Relaxed point defects in Rh3GaSb (P3m1)

Each is one defect in a periodic cell, named by the atoms that it adds and removes. Nearby atoms may have rearranged, and its site needn't be the most stable one. Unless it was free, the lattice is the bulk crystal's, which may come from another functional.

One interstitial He atom (Ga3HeRh9Sb3), relaxed in r2SCAN with the lattice free:
16
Lattice="-2.1284 -3.6865 5.3056 -4.2569 0 -5.3056 2.1284 -3.6865 -5.3056" pbc="T T T"
He -2.128 -3.688 -7.965
Rh -2.128 -3.688 -5.287
Sb -2.153 -6.172 -4.27
Sb 0.036 -2.467 -4.27
Sb -4.267 -2.424 -4.27
Rh -4.25 -4.865 -3.576
Rh -0.048 -4.936 -3.576
Rh -2.087 -1.261 -3.576
Rh -2.085 -6.122 -1.657
Rh -4.258 -2.508 -1.657
Rh -0.042 -2.433 -1.657
Ga -4.248 -4.953 -1.101
Ga 0.027 -4.891 -1.101
Ga -2.164 -1.219 -1.101
Rh -2.128 -3.688 -0.03
Rh -2.128 -3.688 5.22
